Relaxed structures: I4/mmm ZrAl3(001) on P21/c Ag2SiS3(001)

5 cells of ZrAl3(001) on 2 of Ag2SiS3(001), with [120] along [110]; the film is strained by +4.7% and +4.3% in the plane and −2.6% along its normal. The learned potential PET-MAD placed the film on the substrate, for up to three pairs of terminations. DFT then relaxed up to 6 Å on each side of the interface, with the rest of the substrate held and the rest of the film rigid, and the same atoms of each slab alone.

The interface (32 Ag, 60 Al, 48 S, 16 Si and 20 Zr atoms), relaxed in r2SCAN+rVV10:
176
Lattice="6.5875 6.6115 0 -6.5875 6.6115 0 0 0 51.2" pbc="T T F"
Ag -5.535 6.537 6.717
Ag 1.052 6.537 6.717
S -0.57 1.668 6.794
S -0.57 8.28 6.794
S -4.018 4.672 6.937
S 2.569 4.672 6.937
Ag 0.326 3.821 7.725
Ag 0.326 10.433 7.725
S -3.502 7.777 8.499
S 3.085 7.777 8.499
Si -1.341 7.645 8.634
Si 5.247 7.645 8.634
Si -3.387 5.605 8.704
Si 3.2 5.605 8.704
S -1.24 5.491 8.947
S 5.347 5.491 8.947
Ag 1.731 2.574 10.089
Ag 1.731 9.185 10.089
S -0.695 2.005 10.384
S -0.695 8.616 10.384
S -4.335 4.991 10.478
S 2.252 4.991 10.478
Ag -2.392 3.529 11.576
Ag -5.782 6.835 11.607
Ag 0.806 6.835 11.607
Ag -2.392 10.14 11.576
S -3.848 8.288 12.704
S 2.739 8.288 12.704
S -0.908 5.317 12.755
S -0.908 11.929 12.755
Ag -3.317 5.88 13.235
Ag 3.27 5.88 13.235
S -0.403 2.176 14.196
S -0.403 8.787 14.196
Si 1.756 2.28 14.455
Si -0.293 4.332 14.493
Si 1.756 8.891 14.455
Si -0.293 10.943 14.493
S 1.866 4.436 14.752
S 1.866 11.047 14.752
Ag -1.807 7.343 15.712
Ag 4.781 7.343 15.712
S -1.276 4.935 16.244
S -4.216 7.906 16.192
S 2.371 7.906 16.192
S -1.276 11.547 16.244
Ag -5.93 6.388 17.34
Ag 0.658 6.388 17.34
Ag -2.732 3.083 17.372
Ag -2.732 9.694 17.372
S -0.799 1.629 18.468
S -4.446 4.6 18.52
S 2.142 4.6 18.52
S -0.798 8.241 18.468
Ag -0.268 4.037 19
Ag -0.268 10.649 19
S -3.94 7.742 19.96
S 2.647 7.742 19.96
Si -1.782 7.638 20.219
Si 4.806 7.638 20.219
Si -3.831 5.585 20.257
Si 2.757 5.585 20.257
S -1.672 5.482 20.516
S 4.916 5.482 20.516
Ag 1.243 2.574 21.477
Ag 1.243 9.186 21.477
S -1.167 2.011 21.957
S -4.814 4.982 22.008
S 1.774 4.982 22.008
S -1.167 8.623 21.957
Ag -2.88 3.529 23.105
Ag -6.27 6.835 23.136
Ag 0.318 6.835 23.136
Ag -2.88 10.14 23.105
S -4.353 8.224 24.125
S -1.379 5.356 24.252
S 2.134 8.292 24.333
S 5.297 5.349 24.393
Ag 2.928 5.976 24.479
Ag -3.766 5.872 24.742
S -0.923 2.278 25.767
Si 1.273 2.263 25.87
S 1.532 4.425 25.928
Si -0.665 4.423 25.975
S -1.043 8.973 25.952
Si 1.118 8.754 26.119
S 1.494 10.933 26.21
Si -0.684 11.127 26.217
S -4.67 7.85 27.56
S -1.317 5.246 27.78
S 1.506 7.53 27.816
S 5.605 5.63 28.036
Ag -2.252 8.421 28.135
Ag 4.564 8.401 28.092
Ag 2.725 4.405 28.177
Ag -3.693 4.479 28.269
Al 2.355 9.104 30.005
Al -1.705 10.225 30.044
Zr 2.246 2.337 30.1
Zr -1.615 3.792 30.133
Zr 3.654 6.368 30.053
Zr -0.246 7.634 30.053
Al -0.373 1.154 30.194
Al 1.037 4.999 30.193
Al -3.02 6.387 30.173
Zr 0.846 11.72 30.158
Al 0.324 9.673 32.038
Al 0.326 3.071 32.132
Al -3.643 4.376 32.107
Al 2.968 4.359 32.086
Al -0.998 5.724 32.092
Al 5.551 5.69 32.102
Al -4.958 7.019 32.112
Al 1.659 7.052 32.053
Al -2.313 8.357 32.088
Al 4.246 8.384 32.087
Zr 3.604 6.372 34.045
Zr -0.328 7.7 34.037
Zr 2.282 2.389 34.086
Zr -1.649 3.741 34.078
Zr 0.959 11.645 34.062
Al -0.352 1.081 34.238
Al 0.983 5.05 34.216
Al -2.982 6.367 34.231
Al 2.294 9.025 34.211
Al -1.663 10.318 34.221
Al 0.314 3.061 36.298
Al -3.639 4.383 36.298
Al 2.952 4.387 36.298
Al -1 5.709 36.298
Al 5.584 5.706 36.298
Al -4.952 7.031 36.298
Al 1.632 7.028 36.298
Al -2.321 8.35 36.298
Al 4.27 8.354 36.298
Al 0.318 9.676 36.298
Al 2.289 2.401 38.363
Al -1.664 3.723 38.363
Al 3.606 6.368 38.363
Al -0.346 7.69 38.363
Al 0.971 11.657 38.363
Zr -0.347 1.078 38.51
Zr 0.971 5.045 38.51
Zr -2.982 6.367 38.51
Zr 2.288 9.011 38.51
Zr -1.664 10.334 38.51
Al 0.31 3.062 40.471
Al -3.643 4.384 40.471
Al 2.945 4.383 40.471
Al -1.007 5.706 40.471
Al 5.58 5.706 40.471
Al -4.96 7.028 40.471
Al 1.627 7.029 40.471
Al -2.325 8.351 40.471
Al 4.263 8.35 40.471
Al 0.31 9.673 40.471
Zr -0.348 1.077 42.456
Zr 0.969 5.044 42.456
Zr -2.983 6.367 42.456
Zr 2.287 9.011 42.456
Zr -1.666 10.333 42.456
Al 2.285 2.401 42.555
Al -1.667 3.723 42.555
Al 3.603 6.368 42.555
Al -0.35 7.69 42.555
Al 0.968 11.657 42.555
Al 0.315 3.06 44.556
Al -3.637 4.382 44.556
Al 2.941 4.386 44.558
Al -1.012 5.708 44.558
Al 5.585 5.705 44.556
Al -4.964 7.031 44.558
Al 1.633 7.027 44.556
Al -2.32 8.349 44.556
Al 4.258 8.353 44.558
Al 0.306 9.675 44.558

The strained slab of I4/mmm ZrAl3(001) alone (60 Al and 20 Zr atoms), relaxed in r2SCAN+rVV10:
80
Lattice="6.5875 6.6115 0 -6.5875 6.6115 0 0 0 28" pbc="T T F"
Al -0.352 1.062 6.727
Al 0.965 5.029 6.726
Al -2.988 6.351 6.726
Al 2.282 8.995 6.727
Al -1.67 10.318 6.726
Zr 2.282 2.384 6.899
Zr -1.67 3.706 6.899
Zr 3.6 6.351 6.899
Zr -0.353 7.673 6.898
Zr 0.965 11.64 6.899
Al 0.306 3.044 8.798
Al -3.647 4.367 8.798
Al 2.941 4.368 8.797
Al -1.012 5.69 8.797
Al 5.576 5.689 8.798
Al -4.964 7.012 8.797
Al 1.623 7.011 8.797
Al -2.329 8.333 8.798
Al 4.258 8.335 8.797
Al 0.306 9.657 8.797
Zr 2.282 2.385 10.775
Zr -1.67 3.707 10.775
Zr 3.6 6.351 10.775
Zr -0.353 7.674 10.775
Zr 0.965 11.64 10.775
Al -0.352 1.062 10.947
Al 0.965 5.029 10.947
Al -2.987 6.351 10.947
Al 2.283 8.995 10.947
Al -1.67 10.318 10.947
Al 0.306 3.045 13.008
Al -3.647 4.367 13.008
Al 2.944 4.371 13.007
Al -1.008 5.693 13.007
Al 5.576 5.69 13.008
Al -4.961 7.016 13.007
Al 1.623 7.012 13.008
Al -2.329 8.334 13.008
Al 4.262 8.338 13.007
Al 0.309 9.66 13.007
Al 2.281 2.385 15.073
Al -1.672 3.707 15.073
Al 3.598 6.352 15.073
Al -0.354 7.674 15.073
Al 0.963 11.641 15.073
Zr -0.355 1.062 15.22
Zr 0.962 5.029 15.22
Zr -2.99 6.351 15.22
Zr 2.28 8.996 15.22
Zr -1.673 10.318 15.22
Al 0.301 3.046 17.181
Al -3.651 4.368 17.181
Al 2.937 4.367 17.181
Al -1.016 5.69 17.181
Al 5.572 5.69 17.181
Al -4.968 7.012 17.181
Al 1.619 7.013 17.181
Al -2.333 8.335 17.181
Al 4.254 8.334 17.181
Al 0.302 9.657 17.181
Zr -0.357 1.061 19.166
Zr 0.961 5.028 19.166
Zr -2.992 6.351 19.166
Zr 2.278 8.995 19.166
Zr -1.674 10.318 19.166
Al 2.277 2.385 19.265
Al -1.676 3.707 19.265
Al 3.594 6.352 19.265
Al -0.358 7.674 19.265
Al 0.959 11.641 19.265
Al 0.307 3.044 21.266
Al -3.646 4.367 21.266
Al 2.932 4.37 21.268
Al -1.02 5.692 21.268
Al 5.577 5.689 21.266
Al -4.973 7.015 21.268
Al 1.624 7.011 21.266
Al -2.328 8.333 21.266
Al 4.25 8.337 21.268
Al 0.297 9.659 21.268

The interface (32 Ag, 60 Al, 48 S, 16 Si and 20 Zr atoms), relaxed in r2SCAN+rVV10:
176
Lattice="6.5875 6.6115 0 -6.5875 6.6115 0 0 0 51.2" pbc="T T F"
Ag -2.285 3.221 6.705
Ag -2.285 9.833 6.705
S -4.018 4.848 6.84
S 2.569 4.848 6.84
S -0.425 1.69 6.866
S -0.425 8.301 6.866
Ag 0.416 3.919 7.707
Ag 0.416 10.531 7.707
S -3.489 7.799 8.497
S 3.099 7.799 8.497
Si -3.353 5.642 8.659
Si 3.235 5.642 8.659
Si -1.311 7.685 8.663
Si 5.276 7.685 8.663
S -1.199 5.536 8.933
S 5.388 5.536 8.933
Ag 1.721 2.577 10.081
Ag 1.721 9.189 10.081
S -0.692 2.011 10.435
S -4.321 4.996 10.414
S 2.267 4.996 10.414
S -0.692 8.623 10.435
Ag -2.392 3.529 11.572
Ag -5.782 6.835 11.603
Ag 0.806 6.835 11.603
Ag -2.392 10.14 11.572
S -3.848 8.288 12.7
S 2.739 8.288 12.7
S -0.908 5.317 12.752
S -0.908 11.929 12.752
Ag -3.317 5.88 13.232
Ag 3.27 5.88 13.232
S -0.403 2.176 14.192
S -0.403 8.787 14.192
Si 1.756 2.28 14.451
Si -0.293 4.332 14.489
Si 1.756 8.891 14.451
Si -0.293 10.943 14.489
S 1.866 4.436 14.748
S 1.866 11.047 14.748
Ag -1.807 7.343 15.709
Ag 4.781 7.343 15.709
S -1.276 4.935 16.24
S -4.216 7.906 16.189
S 2.371 7.906 16.189
S -1.276 11.547 16.24
Ag -5.93 6.388 17.337
Ag 0.658 6.388 17.337
Ag -2.732 3.083 17.368
Ag -2.732 9.694 17.368
S -0.799 1.629 18.464
S -4.446 4.6 18.516
S 2.142 4.6 18.516
S -0.798 8.241 18.464
Ag -0.268 4.037 18.996
Ag -0.268 10.649 18.996
S -3.94 7.742 19.956
S 2.647 7.742 19.956
Si -1.782 7.638 20.216
Si 4.806 7.638 20.216
Si -3.831 5.585 20.253
Si 2.757 5.585 20.253
S -1.672 5.482 20.513
S 4.916 5.482 20.513
Ag 1.243 2.574 21.473
Ag 1.243 9.186 21.473
S -1.167 2.011 21.953
S -4.814 4.982 22.005
S 1.774 4.982 22.005
S -1.167 8.623 21.953
Ag -2.88 3.529 23.101
Ag -6.27 6.835 23.132
Ag 0.318 6.835 23.132
Ag -2.88 10.14 23.101
S -1.465 5.329 24.155
S -4.315 8.336 24.2
S 5.181 5.236 24.356
S 2.291 8.441 24.395
Ag 2.862 6.06 24.458
Ag -3.808 5.955 24.729
S -0.811 2.197 25.755
Si 1.335 2.438 25.933
Si -0.81 4.394 25.899
S 1.356 4.635 25.923
S -0.707 8.701 25.979
Si 1.448 9.06 26.219
Si -0.928 10.868 26.15
S 1.254 11.237 26.212
S -1.791 5.037 27.615
S -4.399 8.385 27.711
S 4.455 4.625 27.87
S 2.581 8.757 28.03
Ag 5.374 7.729 28.096
Ag 1.396 5.837 28.174
Ag -1.224 7.471 28.158
Ag -5.122 6.025 28.27
Zr 3.365 6.786 30.041
Al 0.62 8.026 30.041
Al -0.5 12.104 30.021
Zr 0.796 1.508 30.126
Zr -0.654 5.386 30.115
Zr -1.95 9.494 30.091
Al -1.839 2.753 30.202
Al 1.998 4.158 30.203
Al -3.21 6.725 30.178
Zr 2.096 10.59 30.161
Al 0.076 3.453 32.138
Al -2.581 4.766 32.114
Al 4.039 4.799 32.066
Al -5.212 6.088 32.113
Al 1.363 6.107 32.09
Al -1.243 7.418 32.103
Al 5.367 7.394 32.089
Al -3.871 8.737 32.101
Al 2.686 8.699 32.103
Al 0.067 10.064 32.055
Zr -1.9 9.412 34.048
Zr 0.741 1.476 34.088
Zr -0.606 5.42 34.091
Zr 3.363 6.75 34.053
Zr 2.031 10.705 34.066
Al -1.909 2.777 34.242
Al 2.046 4.117 34.224
Al -3.229 6.75 34.239
Al 0.71 8.072 34.231
Al -0.58 12.045 34.221
Al 0.064 3.45 36.306
Al -2.567 4.769 36.306
Al 4.016 4.772 36.306
Al -5.206 6.095 36.306
Al 1.385 6.091 36.306
Al -1.253 7.417 36.306
Al 5.338 7.414 36.306
Al -3.885 8.736 36.306
Al 2.699 8.739 36.306
Al 0.068 10.058 36.306
Al 0.728 1.464 38.372
Al -0.59 5.431 38.372
Al 3.363 6.753 38.372
Al -1.907 9.398 38.372
Al 2.045 10.72 38.372
Zr -1.907 2.785 38.518
Zr 2.046 4.108 38.518
Zr -3.224 6.752 38.518
Zr 0.728 8.075 38.518
Zr -0.589 12.042 38.518
Al 0.071 3.447 40.479
Al -2.563 4.769 40.479
Al 4.024 4.769 40.479
Al -5.199 6.091 40.479
Al 1.389 6.092 40.479
Al -1.246 7.414 40.479
Al 5.342 7.414 40.479
Al -3.881 8.736 40.479
Al 2.706 8.736 40.479
Al 0.072 10.059 40.479
Zr -1.905 2.785 42.465
Zr 2.047 4.107 42.465
Zr -3.223 6.752 42.465
Zr 0.73 8.074 42.465
Zr -0.588 12.041 42.465
Al 0.731 1.464 42.563
Al -0.586 5.431 42.563
Al 3.366 6.753 42.563
Al -1.904 9.398 42.563
Al 2.049 10.72 42.563
Al 0.076 3.449 44.566
Al -2.569 4.768 44.565
Al 4.028 4.772 44.566
Al -5.194 6.094 44.566
Al 1.384 6.09 44.565
Al -1.242 7.416 44.566
Al 5.336 7.413 44.565
Al -3.886 8.735 44.565
Al 2.711 8.739 44.566
Al 0.066 10.057 44.565

The interface (32 Ag, 60 Al, 48 S, 16 Si and 20 Zr atoms), relaxed in r2SCAN+rVV10:
176
Lattice="6.5875 6.6115 0 -6.5875 6.6115 0 0 0 51.2" pbc="T T F"
Ag -5.535 6.537 6.684
Ag 1.052 6.537 6.684
S -0.57 1.668 6.761
S -0.57 8.28 6.761
S -4.018 4.672 6.904
S 2.569 4.672 6.904
Ag 0.326 3.821 7.692
Ag 0.326 10.433 7.692
S -3.502 7.777 8.466
S 3.085 7.777 8.466
Si -1.341 7.645 8.601
Si 5.247 7.645 8.601
Si -3.387 5.605 8.671
Si 3.2 5.605 8.671
S -1.24 5.491 8.914
S 5.347 5.491 8.914
Ag 1.731 2.574 10.056
Ag 1.731 9.185 10.056
S -0.695 2.005 10.351
S -4.335 4.991 10.445
S 2.252 4.991 10.445
S -0.695 8.616 10.351
Ag -2.392 3.529 11.543
Ag -2.392 10.14 11.543
Ag -5.782 6.835 11.574
Ag 0.806 6.835 11.574
S -0.908 5.317 12.722
S -3.848 8.288 12.671
S 2.739 8.288 12.671
S -0.908 11.929 12.722
Ag -3.317 5.88 13.202
Ag 3.27 5.88 13.202
S -0.403 2.176 14.163
S -0.403 8.787 14.163
Si 1.756 2.28 14.422
Si 1.756 8.891 14.422
Si -0.293 4.332 14.46
Si -0.293 10.943 14.46
S 1.866 4.436 14.719
S 1.866 11.047 14.719
Ag -1.807 7.343 15.679
Ag 4.781 7.343 15.679
S -1.276 4.935 16.211
S -4.216 7.906 16.159
S 2.371 7.906 16.159
S -1.276 11.547 16.211
Ag -2.732 3.083 17.338
Ag -5.93 6.388 17.307
Ag 0.658 6.388 17.307
Ag -2.732 9.694 17.338
S -0.799 1.629 18.435
S -0.798 8.241 18.435
S -4.446 4.6 18.487
S 2.142 4.6 18.487
Ag -0.268 4.037 18.966
Ag -0.268 10.649 18.966
S -3.94 7.742 19.927
S 2.647 7.742 19.927
Si -3.831 5.585 20.224
Si 2.757 5.585 20.224
Si -1.782 7.638 20.186
Si 4.806 7.638 20.186
S -1.672 5.482 20.483
S 4.916 5.482 20.483
Ag 1.243 2.574 21.444
Ag 1.243 9.186 21.444
S -1.167 2.011 21.924
S -1.167 8.623 21.924
S -4.814 4.982 21.975
S 1.774 4.982 21.975
Ag -2.88 3.529 23.072
Ag -6.27 6.835 23.103
Ag 0.318 6.835 23.103
Ag -2.88 10.14 23.072
S -1.25 5.212 23.962
S 2.158 8.22 24.24
S -4.419 8.331 24.169
S 5.149 5.396 24.444
Ag -3.543 6.038 24.625
Ag 2.732 5.836 24.807
S -1.058 2.295 25.804
Si -0.806 4.455 25.839
Si 1.103 2.231 25.896
S -0.998 8.886 25.963
Si 1.188 8.886 25.977
S 1.449 11.06 25.982
Si -0.714 11.032 26.146
S 1.389 4.376 26.336
S -1.887 5.373 27.329
S -5.019 7.508 27.443
S 1.995 8.04 27.723
Ag -2.619 8.023 28.118
S -1.3 11.745 28.098
Ag -1.026 2.921 28.427
Ag -4.134 4.256 28.366
Ag 1.868 4.16 28.917
Al 1.146 1.814 29.713
Al -2.418 10.023 29.885
Al 1.376 8.831 29.98
Al 0.234 11.431 29.959
Al -0.171 5.015 30.105
Al 2.628 6.278 30.132
Al 5.165 7.586 30.136
Al -3.802 6.131 30.186
Al -1.227 7.485 30.151
Al -2.628 3.542 30.344
Zr 2.012 4.158 32.063
Al 4.633 5.492 32.062
Zr -5.909 6.828 32.069
Al 0.686 6.809 32.139
Al -3.226 8.155 32.126
Zr -0.601 9.506 32.09
Al -0.642 2.851 32.183
Zr 3.267 8.127 32.189
Al 2.017 10.814 32.227
Zr -1.931 5.526 32.256
Al 1.347 2.198 34.134
Al -2.61 10.144 34.129
Al 0.004 11.474 34.148
Al -2.591 3.5 34.204
Al 0.069 4.837 34.186
Al 2.677 6.125 34.173
Al -3.934 6.186 34.184
Al -1.297 7.523 34.186
Al 5.302 7.46 34.168
Al 1.331 8.794 34.177
Zr 2.011 4.176 36.142
Zr -1.942 5.499 36.142
Zr -5.894 6.821 36.142
Zr 3.328 8.143 36.142
Zr -0.624 9.466 36.142
Al -0.624 2.855 36.284
Al 4.646 5.499 36.284
Al 0.694 6.822 36.284
Al -3.259 8.144 36.284
Al 2.011 10.789 36.284
Al 1.356 2.196 38.355
Al -2.597 3.519 38.355
Al 0.035 4.837 38.355
Al -3.918 6.16 38.355
Al 2.673 6.163 38.355
Al -1.279 7.486 38.355
Al 5.305 7.482 38.355
Al 1.352 8.804 38.355
Al -2.6 10.127 38.355
Al 0.038 11.452 38.355
Al 2.012 4.176 40.368
Al -1.941 5.498 40.368
Al -5.893 6.82 40.368
Al 3.329 8.143 40.368
Al -0.623 9.465 40.368
Zr -0.623 2.852 40.562
Zr 4.647 5.496 40.562
Zr 0.695 6.819 40.562
Zr -3.258 8.141 40.562
Zr 2.012 10.786 40.562
Al 1.352 2.196 42.536
Al -2.601 3.518 42.536
Al 0.034 4.837 42.537
Al -3.919 6.159 42.537
Al 2.67 6.163 42.536
Al -1.283 7.485 42.536
Al 5.304 7.481 42.537
Al 1.351 8.804 42.537
Al -2.602 10.126 42.537
Al 0.035 11.452 42.536
Zr -0.628 2.85 44.442
Zr 4.642 5.494 44.442
Zr 0.689 6.817 44.442
Zr -3.263 8.139 44.442
Zr 2.007 10.784 44.442
Al 2.01 4.176 44.627
Al -1.943 5.499 44.627
Al -5.895 6.821 44.627
Al 3.327 8.143 44.627
Al -0.625 9.466 44.627

The strained slab of I4/mmm ZrAl3(001) alone (60 Al and 20 Zr atoms), relaxed in r2SCAN+rVV10:
80
Lattice="6.5875 6.6115 0 -6.5875 6.6115 0 0 0 28" pbc="T T F"
Al 1.329 2.218 6.706
Al -2.624 3.54 6.706
Al 0.01 4.863 6.705
Al -3.943 6.185 6.705
Al 2.646 6.185 6.705
Al -1.307 7.507 6.705
Al 5.28 7.508 6.705
Al 1.327 8.829 6.704
Al -2.625 10.152 6.704
Al 0.011 11.474 6.705
Al -0.648 2.879 8.756
Zr 1.987 4.202 8.807
Zr -1.966 5.524 8.807
Al 4.622 5.524 8.755
Zr -5.919 6.846 8.807
Al 0.669 6.846 8.756
Al -3.283 8.168 8.756
Zr 3.304 8.168 8.807
Zr -0.649 9.491 8.807
Al 1.987 10.813 8.756
Al 1.328 2.218 10.817
Al -2.624 3.54 10.817
Al 0.011 4.863 10.816
Al -3.942 6.185 10.816
Al 2.646 6.185 10.817
Al -1.307 7.507 10.817
Al 5.281 7.507 10.816
Al 1.328 8.83 10.816
Al -2.625 10.152 10.816
Al 0.011 11.474 10.817
Zr 1.987 4.201 12.783
Zr -1.965 5.523 12.783
Zr -5.918 6.846 12.783
Zr 3.305 8.168 12.783
Zr -0.648 9.49 12.783
Al -0.647 2.879 12.925
Al 4.623 5.524 12.925
Al 0.67 6.846 12.925
Al -3.282 8.169 12.925
Al 1.988 10.813 12.925
Al 1.332 2.221 14.995
Al -2.62 3.543 14.995
Al 0.011 4.862 14.995
Al -3.941 6.184 14.995
Al 2.65 6.188 14.995
Al -1.303 7.51 14.995
Al 5.281 7.507 14.995
Al 1.329 8.829 14.995
Al -2.624 10.151 14.995
Al 0.015 11.477 14.995
Al 1.988 4.2 17.008
Al -1.964 5.523 17.008
Al -5.917 6.845 17.008
Al 3.305 8.168 17.008
Al -0.647 9.49 17.008
Zr -0.646 2.876 17.202
Zr 4.624 5.521 17.202
Zr 0.671 6.843 17.202
Zr -3.281 8.166 17.202
Zr 1.988 10.81 17.202
Al 1.328 2.22 19.176
Al -2.624 3.543 19.176
Al 0.01 4.861 19.177
Al -3.943 6.184 19.177
Al 2.646 6.188 19.176
Al -1.307 7.51 19.176
Al 5.28 7.506 19.177
Al 1.327 8.828 19.177
Al -2.625 10.151 19.177
Al 0.011 11.477 19.176
Zr -0.652 2.874 21.083
Zr 4.618 5.519 21.083
Zr 0.666 6.841 21.083
Zr -3.287 8.164 21.083
Zr 1.983 10.808 21.083
Al 1.986 4.201 21.268
Al -1.966 5.523 21.268
Al -5.919 6.846 21.268
Al 3.304 8.168 21.268
Al -0.649 9.49 21.268
